Relaxed surfaces of Ge2Te2Se (Cmc21)

Miller indices refer to the conventional cell with roughly a = 4.0 Å, b = 23.5 Å, c = 5.8 Å. A slab's termination, or an adsorbate's site, needn't be the most stable one. Unless it was free, the lattice is the bulk crystal's, which may come from another functional.

A (150) slab (12 Ge, 6 Se and 12 Te atoms), relaxed in RPBE with the first 10 atoms held:
30
Lattice="5.9397 0 0 0 15.596 0 0 0 20.9718" pbc="T T F"
Se 2.58 0.408 10.202
Te 0.097 3.529 10.203
Ge 0.047 0.579 10.345
Ge 5.628 9.96 10.365
Te 2.522 10.133 10.51
Te 5.492 13.195 10.462
Ge 3.016 7.153 10.627
Ge 2.658 13.368 10.607
Te 3.067 4.203 10.769
Se 5.55 7.324 10.77
Te 0.832 6.031 6.717
Se 2.453 2.616 6.873
Te 2.299 13.424 7.028
Te 5.416 0.303 7.263
Ge 0.13 3.381 7.392
Ge 5.562 13.131 7.613
Ge 2.835 0.382 7.741
Te 3.324 6.89 7.655
Ge 3.12 9.702 7.677
Se 5.575 9.92 7.82
Ge 5.804 7.35 13.23
Se 2.605 13.409 13.151
Te 0.354 0.842 13.317
Ge 0.15 13.626 13.295
Ge 2.593 10.197 13.358
Ge 3.1 4.351 13.58
Te 2.446 7.43 13.709
Te 5.269 9.904 13.944
Se 5.423 5.116 14.099
Te 3.802 1.701 14.255

A (150) slab with N added as an adsorbate (12 Ge, 1 N, 6 Se and 12 Te atoms), relaxed in RPBE with the first 16 atoms held:
31
Lattice="5.9397 0 0 0 15.596 0 0 0 20.9718" pbc="T T F"
Te 0.832 6.031 5.467
Se 2.453 2.616 5.623
Te 2.299 13.424 5.778
Te 5.416 0.303 6.013
Ge 0.13 3.381 6.142
Te 3.324 6.89 6.405
Ge 3.12 9.702 6.427
Ge 5.562 13.131 6.363
Ge 2.835 0.382 6.491
Se 5.575 9.92 6.57
Se 2.58 0.408 8.952
Te 0.097 3.529 8.953
Ge 0.047 0.579 9.095
Ge 5.628 9.96 9.115
Te 5.492 13.195 9.212
Te 2.522 10.133 9.26
Ge 2.589 13.264 9.046
Te 3.04 4.127 9.224
Ge 2.926 7.045 9.327
Se 5.46 7.253 9.567
Se 2.695 13.315 11.756
Ge 3.131 4.275 11.946
Ge 0.263 13.28 12.006
Te 5.855 0.995 12.133
Ge 2.802 10.792 12.069
Ge 5.466 7.079 12.162
Se 5.418 4.579 12.57
Te 2.28 6.7 12.591
Te 5.494 10.862 12.777
N 5.59 14.767 12.856
Te 2.589 1.924 13.043

A (150) slab (12 Ge, 6 Se and 12 Te atoms), relaxed in RPBE with the first 16 atoms held:
30
Lattice="5.9397 0 0 0 15.596 0 0 0 20.9718" pbc="T T F"
Te 0.832 6.031 5.467
Se 2.453 2.616 5.623
Te 2.299 13.424 5.778
Te 5.416 0.303 6.013
Ge 0.13 3.381 6.142
Te 3.324 6.89 6.405
Ge 3.12 9.702 6.427
Ge 5.562 13.131 6.363
Ge 2.835 0.382 6.491
Se 5.575 9.92 6.57
Se 2.58 0.408 8.952
Te 0.097 3.529 8.953
Ge 0.047 0.579 9.095
Ge 5.628 9.96 9.115
Te 5.492 13.195 9.212
Te 2.522 10.133 9.26
Ge 2.605 13.234 9.341
Ge 2.96 6.934 9.361
Te 3.218 4.058 9.496
Se 5.521 7.24 9.452
Ge 5.817 7.275 11.902
Se 2.6 13.311 11.889
Ge 0.157 13.561 12.05
Te 0.395 0.769 12.068
Ge 2.606 10.113 12.1
Ge 3.172 4.261 12.32
Te 2.454 7.346 12.4
Te 5.289 9.82 12.649
Se 5.466 5.074 12.851
Te 3.869 1.634 13.048

A (170) slab with Ge2Se beyond the crystal's formula (20 Ge, 10 Se and 18 Te atoms), relaxed in r2SCAN+rVV10:
48
Lattice="5.7879 0 0 0 17.92 0 0 0 25.5791" pbc="T T F"
Ge 2.67 10.951 7.418
Se 5.148 11.321 7.371
Te 2.331 13.647 7.429
Te 5.312 16.521 7.767
Se 2.654 1.036 8.09
Ge 5.519 13.754 8.073
Te 0.427 4.149 8.309
Ge 2.651 16.542 8.353
Ge 0.295 1.445 8.495
Te 3.09 4.718 9.017
Se 5.282 7.787 9.683
Ge 2.754 7.721 9.759
Ge 5.375 10.432 9.884
Te 2.391 10.599 10.122
Te 5.347 13.381 10.706
Ge 2.525 13.541 10.83
Se 2.553 16.198 10.836
Ge 0.048 16.365 11.038
Te 0.228 1.247 11.226
Te 3.092 1.719 11.732
Ge 2.961 4.518 11.761
Se 5.437 4.711 12.178
Ge 5.464 7.357 12.231
Te 2.458 7.507 12.479
Te 5.352 10.413 13.101
Ge 2.57 10.563 13.348
Se 2.543 13.209 13.401
Ge 0.067 13.402 13.818
Te 0.198 16.201 13.847
Te 3.122 16.673 14.353
Ge 2.942 1.554 14.542
Se 5.447 1.722 14.743
Ge 5.419 4.379 14.749
Te 2.453 4.539 14.873
Te 5.285 7.321 15.457
Ge 2.481 7.488 15.696
Ge 5.648 10.199 15.82
Se 2.389 10.132 15.896
Te 0.196 13.202 16.562
Ge 3.189 16.475 17.084
Ge 5.545 1.378 17.226
Te 3.321 13.771 17.27
Ge 2.625 4.166 17.506
Se 5.548 16.884 17.489
Te 2.418 1.399 17.813
Te 5.225 4.273 18.15
Se 2.254 6.599 18.208
Ge 5.564 6.969 18.161

A (170) slab with Ge2Se beyond the crystal's formula (40 Ge, 20 Se and 38 Te atoms), relaxed in r2SCAN+rVV10:
98
Lattice="11.5757 0 0 0 17.92 0 0 0 26.4733" pbc="T T F"
Te 5.711 8.226 7.063
Te 11.495 8.038 7.2
Ge 3.009 7.819 7.409
Ge 8.739 8.166 7.501
Se 2.926 10.237 7.495
Se 8.614 10.64 7.658
Ge 0.531 10.683 7.688
Te 5.555 13.217 7.837
Ge 6.25 10.633 8.076
Te 8.838 14.268 8.299
Te 2.885 13.569 8.431
Te 8.426 1.352 8.623
Te 2.727 1.649 8.909
Se 5.52 16.624 8.901
Ge 2.999 16.704 8.95
Se 11.467 16.775 8.938
Ge 9.064 16.744 9.138
Ge 5.687 1.32 9.232
Ge 11.542 1.481 9.192
Te 5.735 4.525 9.249
Te 11.521 4.638 9.279
Ge 2.958 4.741 9.731
Ge 8.694 4.78 9.735
Se 2.937 7.34 9.94
Ge 0.427 7.436 9.913
Ge 6.095 7.371 9.95
Se 8.631 7.331 9.967
Te 0.304 10.255 10.468
Te 6.075 10.147 10.718
Ge 8.884 13.627 11.002
Te 8.763 10.765 11.223
Ge 2.975 13.509 11.181
Te 2.918 10.735 11.307
Ge 5.651 16.164 11.385
Se 11.361 13.633 11.519
Ge 11.518 16.163 11.492
Se 5.477 13.558 11.617
Te 2.703 16.489 11.677
Te 8.471 16.486 11.715
Te 11.415 1.472 11.916
Te 5.642 1.342 11.959
Ge 2.813 1.589 11.966
Ge 8.591 1.596 12.165
Ge 0.332 4.346 12.181
Se 2.854 4.269 12.187
Se 8.599 4.273 12.204
Ge 6.068 4.308 12.29
Te 5.853 7.094 12.841
Te 0.038 7.166 12.824
Te 2.592 7.801 13.685
Te 8.398 7.706 13.759
Ge 8.426 10.651 14.116
Se 10.97 10.647 14.229
Ge 2.611 10.663 14.222
Ge 5.392 13.435 14.214
Se 5.138 10.589 14.34
Te 8.224 13.556 14.296
Ge 11.197 13.35 14.389
Te 2.454 13.572 14.445
Te 5.484 16.381 14.501
Te 11.317 16.393 14.6
Se 2.722 1.336 14.789
Se 8.568 1.362 14.761
Ge 8.573 16.711 14.805
Ge 2.699 16.734 14.86
Ge 0.235 1.444 15.017
Te 11.464 4.24 15.014
Ge 5.99 1.408 15.214
Te 5.815 4.151 15.187
Te 2.504 4.77 15.755
Ge 2.34 7.656 16.546
Te 8.23 4.694 16.57
Se 4.919 7.6 16.61
Ge 8.157 7.592 16.597
Se 10.711 7.689 16.579
Ge 10.933 10.292 16.676
Ge 5.157 10.197 16.78
Ge 8.325 13.536 17.017
Te 7.95 10.537 17.146
Ge 6.021 16.286 17.1
Te 2.109 10.415 17.193
Ge 2.556 13.767 17.181
Ge 11.524 16.207 17.32
Se 8.422 16.258 17.315
Te 11.099 13.345 17.396
Se 2.454 16.313 17.396
Te 11.165 1.388 17.724
Te 5.376 13.79 17.711
Te 5.591 0.827 17.838
Ge 2.455 4.483 18.408
Se 10.414 4.811 18.775
Se 4.794 4.412 18.873
Te 1.859 2.018 19.054
Ge 4.921 6.883 19.056
Ge 10.67 7.219 19.066
Ge 7.962 4.634 19.309
Te 1.834 6.835 19.471
Te 7.587 7.319 19.591

A (170) slab (16 Ge, 8 Se and 16 Te atoms), relaxed in r2SCAN+rVV10:
40
Lattice="5.7879 0 0 0 17.92 0 0 0 23.7278" pbc="T T F"
Te 2.821 11.625 6.894
Se 5.412 14.32 7.678
Ge 2.978 14.062 7.834
Te 2.371 16.836 7.838
Te 5.169 1.804 8.29
Ge 5.5 16.741 8.427
Se 2.353 3.988 8.504
Te 5.657 6.863 8.521
Ge 2.581 1.563 8.905
Ge 0.063 4.281 9.151
Te 3.074 7.707 9.176
Ge 3.019 10.699 9.425
Se 5.554 10.781 9.879
Ge 5.618 13.36 10.156
Te 2.623 13.533 10.448
Te 5.453 16.363 11.088
Ge 2.628 16.522 11.291
Se 2.552 1.279 11.379
Ge 0.034 1.351 11.737
Te 0.086 4.199 11.839
Te 2.98 4.805 11.889
Ge 2.928 7.653 11.99
Se 5.446 7.726 12.349
Ge 5.522 10.402 12.437
Te 2.559 10.562 12.64
Te 5.517 13.392 13.28
Ge 2.725 13.565 13.572
Se 2.66 16.143 13.848
Ge 0.125 16.226 14.303
Te 0.181 1.298 14.552
Ge 2.957 4.723 14.577
Ge 5.475 7.442 14.823
Te 2.763 2.142 15.207
Se 5.247 5.017 15.224
Ge 2.606 10.183 15.301
Te 2.275 7.2 15.438
Te 5.265 10.088 15.89
Ge 0.084 12.862 15.894
Se 2.518 12.605 16.049
Te 5.714 15.299 16.833

A (170) slab (20 Ge, 10 Se and 20 Te atoms), relaxed in r2SCAN+rVV10 with the first 20 atoms held:
50
Lattice="5.7879 0 0 0 17.92 0 0 0 26.4733" pbc="T T F"
Te 2.954 10.765 11.024
Ge 2.922 13.607 11.36
Se 5.422 13.732 11.509
Ge 5.495 16.363 11.593
Te 2.485 16.519 11.778
Te 5.379 1.49 12.173
Ge 2.601 1.646 12.358
Se 2.528 4.277 12.443
Ge 0.028 4.402 12.592
Te 0.06 7.244 12.927
Te 2.954 7.764 13.546
Ge 2.922 10.605 13.881
Se 5.422 10.731 14.03
Ge 5.495 13.362 14.115
Te 2.485 13.517 14.3
Te 5.379 16.409 14.695
Ge 2.601 16.564 14.88
Se 2.528 1.276 14.965
Ge 0.028 1.401 15.114
Te 0.06 4.242 15.449
Te 5.638 8.288 6.944
Ge 2.813 7.776 7.404
Se 3 10.235 7.535
Te 0.277 13.15 7.633
Ge 0.69 10.546 7.947
Te 2.856 13.797 8.47
Te 2.434 1.75 9.01
Ge 2.79 16.827 9.083
Se 5.298 16.767 9.063
Ge 5.464 1.551 9.433
Te 5.386 4.54 9.444
Ge 2.64 4.625 9.942
Se 2.613 7.27 9.935
Ge 0.104 7.395 10.06
Te 0.214 10.196 10.567
Te 3.108 4.812 15.907
Ge 2.998 7.613 16.413
Se 5.507 7.738 16.539
Ge 5.534 10.382 16.531
Te 2.492 10.467 17.029
Ge 2.571 13.457 17.04
Ge 5.684 16.101 17.39
Se 2.404 16.161 17.411
Te 5.328 13.258 17.463
Te 5.75 1.211 18.003
Ge 3.584 4.461 18.527
Te 3.171 1.858 18.84
Se 0.106 4.772 18.938
Ge 5.707 7.232 19.069
Te 2.744 6.72 19.529

A (170) slab with Ge8Te10 beyond the crystal's formula (40 Ge, 16 Se and 42 Te atoms), relaxed in r2SCAN+rVV10:
98
Lattice="11.5757 0 0 0 17.92 0 0 0 27.4869" pbc="T T F"
Te 5.929 10.258 6.705
Te 3.395 10.92 7.642
Te 8.32 11.082 7.77
Ge 2.795 13.733 8.126
Se 5.247 14.122 8.126
Se 10.85 13.907 8.228
Te 2.276 16.853 8.173
Te 8.102 16.921 8.161
Ge 8.316 13.871 8.325
Te 11.488 2.407 8.643
Ge 10.968 16.363 8.606
Ge 5.204 16.527 8.589
Te 5.827 2.427 8.654
Ge 2.511 1.538 9.01
Ge 8.372 1.541 9.083
Te 6.426 6.922 9.173
Te 0.61 6.99 9.231
Ge 1.411 4.446 9.755
Ge 7.294 4.44 9.81
Te 3.223 7.547 10.072
Te 8.921 7.695 10.125
Ge 2.952 10.386 10.321
Ge 8.467 10.515 10.565
Se 11.015 10.682 10.67
Se 5.388 10.631 10.787
Te 2.363 13.462 10.829
Ge 11.106 13.344 10.892
Ge 5.319 13.392 10.987
Te 8.132 13.5 11.015
Te 5.197 16.404 11.318
Te 10.981 16.395 11.325
Ge 2.363 16.458 11.432
Se 2.401 1.211 11.499
Se 8.218 1.222 11.568
Ge 5.722 1.538 11.617
Ge 11.487 1.515 11.584
Ge 8.162 16.469 11.584
Te 0.292 4.284 12.249
Te 6.098 4.294 12.27
Ge 2.874 7.525 12.86
Ge 8.635 7.576 12.92
Te 2.979 4.733 12.986
Te 8.767 4.787 13.039
Ge 11.131 10.379 13.204
Ge 5.37 10.323 13.287
Se 5.323 7.689 13.356
Se 11.084 7.739 13.355
Te 2.352 10.569 13.529
Te 8.144 10.562 13.637
Te 5.24 13.357 13.863
Te 11.024 13.352 13.959
Ge 2.457 13.591 14.142
Se 2.412 16.214 14.081
Se 8.193 16.199 14.18
Ge 8.251 13.539 14.344
Te 0.063 1.226 14.447
Te 5.87 1.239 14.478
Ge 11.549 16.348 14.58
Ge 5.729 16.371 14.587
Te 3.179 1.696 15.201
Te 8.98 1.722 15.236
Ge 2.815 4.455 15.848
Ge 8.611 4.49 15.906
Se 5.313 4.756 15.924
Se 11.101 4.797 15.955
Ge 5.266 7.409 15.962
Ge 11.049 7.479 15.993
Te 2.305 7.521 16.121
Te 8.09 7.517 16.199
Ge 2.418 10.538 16.413
Te 5.235 10.408 16.515
Te 11.04 10.458 16.627
Se 2.477 13.283 16.643
Ge 8.206 10.569 16.663
Se 8.118 13.234 16.889
Ge 5.575 13.415 16.987
Ge 0.031 13.497 17.087
Te 6.014 16.239 17.384
Te 0.313 16.344 17.364
Ge 4.351 1.569 17.677
Ge 10.139 1.551 17.713
Te 9.311 16.938 18.258
Te 3.507 17 18.312
Ge 5.457 4.41 18.414
Ge 11.239 4.478 18.443
Te 2.872 3.582 18.817
Te 8.664 3.594 18.838
Ge 2.309 7.416 18.85
Ge 8.072 7.53 18.92
Ge 5.406 10.03 19.203
Te 5.195 6.971 19.316
Te 11.011 7.059 19.311
Se 2.351 9.813 19.312
Se 7.945 9.984 19.318
Ge 11.479 10.193 19.331
Te 5.404 12.845 19.743
Te 0.482 12.994 19.801
Te 2.993 13.68 20.766

A (170) slab with Te2 beyond the crystal's formula (16 Ge, 8 Se and 18 Te atoms), relaxed in r2SCAN+rVV10:
42
Lattice="5.7879 0 0 0 17.92 0 0 0 26.4733" pbc="T T F"
Te 0.438 8.506 6.677
Ge 2.951 7.742 7.519
Te 0.832 13.146 7.486
Se 3.534 10.137 7.937
Ge 1.215 10.587 7.97
Te 3.149 13.759 8.746
Te 5.266 4.613 9.223
Ge 2.332 4.843 9.776
Se 2.338 7.302 10.03
Ge 5.597 7.466 9.951
Te 0.144 10.374 10.42
Te 2.64 10.838 11.495
Ge 2.636 13.616 11.472
Te 2.121 16.548 11.624
Te 4.971 1.47 11.787
Se 5.111 13.695 11.801
Ge 5.388 4.362 12.139
Ge 5.11 16.39 12.124
Ge 2.262 1.675 12.202
Se 2.164 4.334 12.235
Te 5.417 7.192 12.765
Te 2.523 7.816 13.708
Se 5.058 10.674 14.238
Ge 2.494 10.646 14.334
Ge 5.156 13.333 14.272
Ge 2.216 16.537 14.349
Se 2.217 1.313 14.672
Te 2.077 13.538 14.686
Te 5.015 16.379 14.849
Ge 5.53 1.392 15.001
Te 5.534 4.169 14.978
Te 3.038 4.634 16.053
Se 5.232 7.706 16.443
Ge 2.703 7.542 16.522
Ge 5.226 10.165 16.697
Te 2.372 10.395 17.25
Te 0.256 1.249 17.727
Ge 4.109 4.421 18.503
Se 0.64 4.87 18.536
Te 3.726 1.862 18.987
Ge 0.057 7.266 18.954
Te 3.332 6.502 19.796

A (170) slab with Ge4Te4 beyond the crystal's formula (40 Ge, 18 Se and 40 Te atoms), relaxed in r2SCAN+rVV10:
98
Lattice="11.5757 0 0 0 17.92 0 0 0 26.4733" pbc="T T F"
Te 0.213 8.486 6.935
Te 5.018 8.758 7.013
Ge 8.867 7.831 7.387
Se 8.704 10.371 7.46
Te 0.326 13.126 7.508
Ge 2.727 7.303 7.581
Te 6.07 13.297 7.637
Ge 6.302 10.731 8.169
Ge 11.139 10.717 8.166
Te 3.005 13.404 8.338
Te 8.744 13.801 8.385
Te 2.409 1.686 8.997
Te 8.21 1.756 9.007
Ge 2.678 16.793 9.007
Se 5.232 16.775 8.972
Ge 8.468 16.821 9.044
Se 11.002 16.774 8.996
Te 11.209 4.589 9.34
Te 5.395 4.65 9.277
Ge 5.373 1.473 9.37
Ge 11.171 1.523 9.426
Ge 8.397 4.731 9.74
Ge 2.582 4.635 9.835
Se 8.443 7.417 9.828
Se 2.602 7.326 10.018
Ge 5.836 7.531 10.008
Ge 0.041 7.48 10.172
Te 0.118 10.306 10.713
Te 5.996 10.329 10.769
Ge 2.918 13.429 11.117
Te 3.04 10.655 11.178
Ge 8.667 13.592 11.17
Te 8.799 10.82 11.266
Ge 5.384 16.218 11.452
Ge 11.179 16.271 11.464
Se 5.369 13.677 11.56
Se 11.131 13.726 11.57
Te 2.405 16.483 11.718
Te 8.187 16.547 11.753
Te 5.305 1.417 12.081
Te 11.089 1.424 12.131
Ge 2.467 1.564 12.145
Ge 8.258 1.635 12.057
Se 8.255 4.337 12.183
Ge 5.707 4.397 12.248
Se 2.489 4.259 12.282
Ge 11.52 4.415 12.423
Te 0.06 7.23 12.929
Te 5.841 7.205 12.86
Te 8.726 7.836 13.517
Te 2.982 7.76 13.635
Ge 2.863 10.564 14.115
Ge 8.616 10.661 14.16
Se 11.163 10.759 14.212
Se 5.404 10.672 14.266
Te 2.421 13.586 14.346
Ge 5.373 13.378 14.408
Ge 11.163 13.452 14.352
Te 8.207 13.606 14.376
Te 5.307 16.395 14.709
Te 11.087 16.444 14.761
Se 2.471 1.317 14.9
Se 8.237 1.316 14.9
Ge 2.501 16.678 14.992
Ge 8.288 16.7 15.013
Te 5.881 4.231 15.173
Ge 5.777 1.451 15.281
Te 0.113 4.321 15.333
Ge 0.01 1.548 15.364
Te 3.083 4.666 15.748
Te 8.765 4.733 15.712
Ge 8.713 7.56 16.292
Ge 2.967 7.465 16.452
Se 11.287 7.682 16.462
Se 5.574 7.592 16.625
Ge 11.295 10.371 16.65
Ge 5.512 10.278 16.716
Te 2.519 10.377 17.148
Ge 2.491 13.5 17.053
Ge 8.288 13.538 17.085
Te 8.325 10.413 17.169
Te 5.318 13.259 17.449
Ge 5.571 16.116 17.419
Te 11.115 13.329 17.473
Ge 11.384 16.147 17.47
Se 2.356 16.151 17.471
Se 8.111 16.165 17.489
Te 5.852 1.224 18.067
Te 0.122 1.585 18.136
Ge 3.393 4.271 18.343
Ge 8.229 4.294 18.262
Te 3.182 1.695 18.839
Te 9.003 1.894 18.936
Ge 11.404 7.69 18.898
Se 5.804 4.645 19.007
Ge 5.978 7.186 19.074
Te 2.078 6.214 19.513
Te 8.872 6.518 19.511

A (170) slab with Ge2Se beyond the crystal's formula (20 Ge, 10 Se and 18 Te atoms), relaxed in r2SCAN+rVV10:
48
Lattice="5.7879 0 0 0 17.92 0 0 0 26.4733" pbc="T T F"
Te 5.751 7.806 6.991
Ge 2.834 8.092 7.467
Se 2.787 10.472 7.467
Ge 0.295 10.487 7.605
Te 2.447 14.228 8.528
Te 2.315 1.33 8.733
Se 5.3 16.676 9.043
Ge 5.374 1.423 9.338
Ge 2.914 16.704 9.262
Te 5.427 4.49 9.38
Ge 2.627 4.727 9.8
Se 2.656 7.3 9.937
Ge 0.115 7.416 9.993
Te 0.175 10.226 10.43
Te 2.847 10.812 11.121
Ge 2.792 13.599 11.148
Ge 5.457 16.202 11.547
Se 5.378 13.617 11.588
Te 2.431 16.522 11.865
Te 5.306 1.431 12.079
Ge 2.49 1.613 12.316
Se 2.471 4.308 12.269
Ge 5.711 4.372 12.343
Te 0.054 7.191 12.87
Te 2.948 7.817 13.603
Ge 2.817 10.636 14.131
Se 5.365 10.699 14.204
Ge 5.384 13.395 14.158
Te 2.412 13.577 14.394
Te 5.325 16.406 14.608
Se 2.484 1.39 14.885
Ge 2.563 16.726 14.926
Ge 5.686 1.409 15.325
Te 5.741 4.196 15.353
Te 3.069 4.782 16.044
Ge 3.009 7.592 16.48
Se 5.55 7.708 16.536
Ge 5.521 10.281 16.673
Te 2.534 10.518 17.094
Ge 2.48 13.584 17.135
Ge 0.02 16.224 17.211
Se 2.406 16.252 17.43
Te 5.209 13.678 17.741
Te 5.341 0.78 17.945
Ge 3.189 4.52 18.869
Se 5.681 4.535 19.006
Ge 5.728 6.916 19.006
Te 2.857 7.202 19.482

A (170) slab with Ge2Se beyond the crystal's formula (40 Ge, 20 Se and 38 Te atoms), relaxed in r2SCAN+rVV10:
98
Lattice="11.5757 0 0 0 17.92 0 0 0 26.4733" pbc="T T F"
Te 0.69 8.402 6.526
Te 6.502 8.264 6.646
Te 6.609 12.852 7.236
Te 0.781 12.936 7.299
Ge 3.232 7.642 7.374
Ge 9.055 7.605 7.545
Se 9.565 10.047 7.842
Se 3.775 10.052 7.816
Ge 7.237 10.405 7.833
Ge 1.451 10.47 7.813
Te 8.907 13.738 8.432
Te 3.098 13.894 8.497
Te 8.199 1.651 8.824
Ge 2.774 16.639 8.925
Se 5.267 16.436 9.016
Se 10.917 16.523 9.041
Ge 8.421 16.707 9.094
Te 5.443 4.508 9.225
Te 11.065 4.475 9.249
Ge 10.937 1.634 9.323
Ge 5.453 1.71 9.289
Ge 2.55 4.602 9.711
Ge 8.314 4.65 9.819
Se 2.676 7.095 9.896
Ge 0.208 7.476 9.953
Ge 6.005 7.521 10.048
Se 8.459 7.203 10.053
Te 0.396 10.267 10.273
Te 6.175 10.301 10.309
Ge 8.487 13.533 11.188
Ge 2.695 13.527 11.276
Te 2.88 10.716 11.393
Te 8.641 10.763 11.457
Ge 5.309 16.261 11.472
Ge 11.077 16.306 11.477
Se 5.173 13.621 11.679
Se 10.953 13.608 11.723
Te 2.316 16.486 11.672
Te 8.094 16.48 11.821
Te 10.949 1.446 12.034
Te 5.23 1.47 11.996
Se 2.388 4.271 12.208
Ge 2.345 1.594 12.271
Ge 8.121 1.579 12.348
Se 8.173 4.255 12.288
Ge 5.637 4.433 12.311
Ge 11.427 4.44 12.275
Te 11.512 7.299 12.722
Te 5.724 7.308 12.812
Te 2.522 7.796 13.701
Te 8.307 7.868 13.775
Se 5.024 10.73 14.234
Ge 5.076 13.423 14.236
Ge 10.87 13.417 14.238
Ge 2.465 10.63 14.254
Ge 8.23 10.689 14.337
Se 10.791 10.718 14.321
Te 2.134 13.594 14.476
Te 7.862 13.617 14.502
Te 5.137 16.422 14.733
Se 2.323 1.385 14.796
Te 10.915 16.452 14.833
Se 8.12 1.365 14.934
Ge 2.372 16.666 14.888
Ge 8.134 16.676 15.011
Ge 11.371 1.54 15.131
Te 0.014 4.327 15.148
Te 5.8 4.302 15.155
Ge 5.623 1.534 15.292
Te 3.14 4.789 15.875
Te 8.94 4.815 15.885
Se 5.051 7.79 16.458
Ge 2.551 7.563 16.582
Ge 8.319 7.592 16.611
Se 10.84 7.853 16.56
Ge 5.118 10.33 16.691
Ge 10.934 10.334 16.806
Te 2.187 10.41 17.233
Ge 7.759 13.643 17.24
Ge 2.299 13.71 17.222
Te 7.865 10.418 17.27
Se 2.266 16.334 17.424
Se 7.903 16.234 17.519
Ge 5.369 16.256 17.465
Ge 11.288 16.351 17.551
Te 5.01 13.35 17.67
Te 11.561 1.197 17.936
Te 5.779 1.358 18.078
Ge 9.614 4.424 18.454
Ge 3.815 4.511 18.467
Se 0.345 4.848 18.722
Se 6.125 4.913 18.721
Te 9.009 1.884 18.84
Te 3.252 2 18.949
Ge 5.572 7.334 18.965
Ge 11.334 7.251 19.075
Te 2.977 6.64 19.66
Te 8.771 6.468 19.77

A (170) slab with Ge4Se2 beyond the crystal's formula (20 Ge, 10 Se and 16 Te atoms), relaxed in r2SCAN+rVV10:
46
Lattice="5.7879 0 0 0 17.92 0 0 0 28.1007" pbc="T T F"
Ge 2.653 10.927 7.324
Se 5.224 10.788 7.35
Te 2.447 13.621 7.405
Ge 5.44 13.25 7.716
Se 5.192 7.656 9.804
Ge 2.662 7.792 9.873
Ge 5.386 10.304 9.883
Te 2.398 10.527 10.068
Te 5.413 13.342 10.426
Ge 2.63 13.786 10.471
Se 2.718 16.202 10.604
Te 0.502 1.327 10.955
Ge 0.337 16.522 10.971
Te 3.137 1.775 11.765
Ge 2.808 4.647 12.318
Se 5.335 4.696 12.308
Ge 5.401 7.301 12.309
Te 2.398 7.584 12.582
Te 5.372 10.411 13.057
Ge 2.599 10.69 13.241
Se 2.566 13.227 13.225
Ge 0.116 13.42 13.576
Te 0.308 16.221 13.736
Te 3.202 16.617 14.365
Ge 3.01 1.499 14.525
Se 5.46 1.692 14.876
Ge 5.493 4.228 14.86
Te 2.478 4.507 15.044
Te 5.292 7.335 15.518
Ge 2.507 7.618 15.792
Se 2.441 10.222 15.793
Ge 5.702 10.271 15.783
Te 0.243 13.144 16.336
Te 3.396 13.592 17.146
Ge 3.231 16.317 17.13
Se 5.612 16.637 17.497
Ge 5.524 1.132 17.629
Te 2.519 1.576 17.675
Te 5.292 4.391 18.033
Ge 2.492 4.614 18.218
Ge 5.556 7.126 18.228
Se 2.298 7.263 18.297
Ge 2.546 1.669 20.385
Te 5.341 1.297 20.695
Ge 5.547 3.991 20.776
Se 2.33 4.13 20.75

A (170) slab with Ge4Se beyond the crystal's formula (18 Ge, 8 Se and 14 Te atoms), relaxed in r2SCAN+rVV10:
40
Lattice="5.7879 0 0 0 17.92 0 0 0 25.5791" pbc="T T F"
Se 5.174 10.714 7.255
Ge 2.758 10.997 7.313
Te 2.565 13.821 7.341
Ge 5.55 14.058 7.74
Te 5.532 16.738 7.873
Ge 2.702 16.412 8.309
Ge 5.336 10.334 9.662
Se 5.158 7.652 9.773
Ge 2.642 7.762 9.885
Te 2.379 10.528 10.003
Te 5.407 13.4 10.457
Ge 2.609 13.569 10.695
Se 2.647 16.17 10.77
Ge 0.149 16.641 10.884
Te 0.492 1.453 10.952
Te 3.179 1.73 11.802
Ge 2.944 4.454 12.345
Se 5.402 4.747 12.341
Ge 5.375 7.385 12.256
Te 2.363 7.558 12.594
Te 5.257 10.362 12.985
Se 2.508 13.173 13.239
Ge 0.05 13.466 13.234
Ge 2.481 10.535 13.323
Te 0.285 16.19 13.777
Te 3.386 16.467 14.627
Ge 3.043 1.279 14.695
Se 5.541 1.75 14.809
Ge 5.503 4.351 14.884
Te 2.513 4.52 15.122
Te 5.273 7.392 15.577
Ge 5.536 10.158 15.695
Se 2.264 10.268 15.806
Ge 2.442 7.586 15.917
Ge 5.595 1.508 17.27
Te 2.638 1.182 17.706
Ge 2.656 3.862 17.839
Te 5.459 4.099 18.238
Ge 5.652 6.923 18.266
Se 2.28 7.205 18.325
